Relaxed structures: Cu5Sn4 with Al on 6 of 12 Sn sites

The cell and atoms relaxed within their starting symmetry. The learned potential PET-MAD chose the sites of any additives.

The crystal (Al6Cu15Sn6), relaxed in r2SCAN:
{"group": "C2", "cell": {"a": 12.043, "b": 7.065, "c": 9.935, "beta": 90.21}, "sites": [["Al", "4c", 0.0121, 0.6782, 0.2592], ["Al", "4c", 0.1534, 0.1762, 0.2368], ["Al", "4c", 0.178, 0.8625, 0.0156], ["Cu", "2a", 0, 0.6867, 0], ["Cu", "4c", 0.0011, 0.9934, 0.126], ["Cu", "4c", 0.0034, 0.0189, 0.6289], ["Cu", "4c", 0.1652, 0.5383, 0.6273], ["Cu", "4c", 0.1653, 0.517, 0.1243], ["Cu", "4c", 0.1671, 0.506, 0.3717], ["Cu", "4c", 0.169, 0.849, 0.7537], ["Cu", "4c", 0.1692, 0.5463, 0.8782], ["Sn", "2a", 0, 0.3224, 0], ["Sn", "2b", 0, 0.3513, 0.5], ["Sn", "4c", 0.1666, 0.8532, 0.4795], ["Sn", "4c", 0.1675, 0.2147, 0.7613]]}
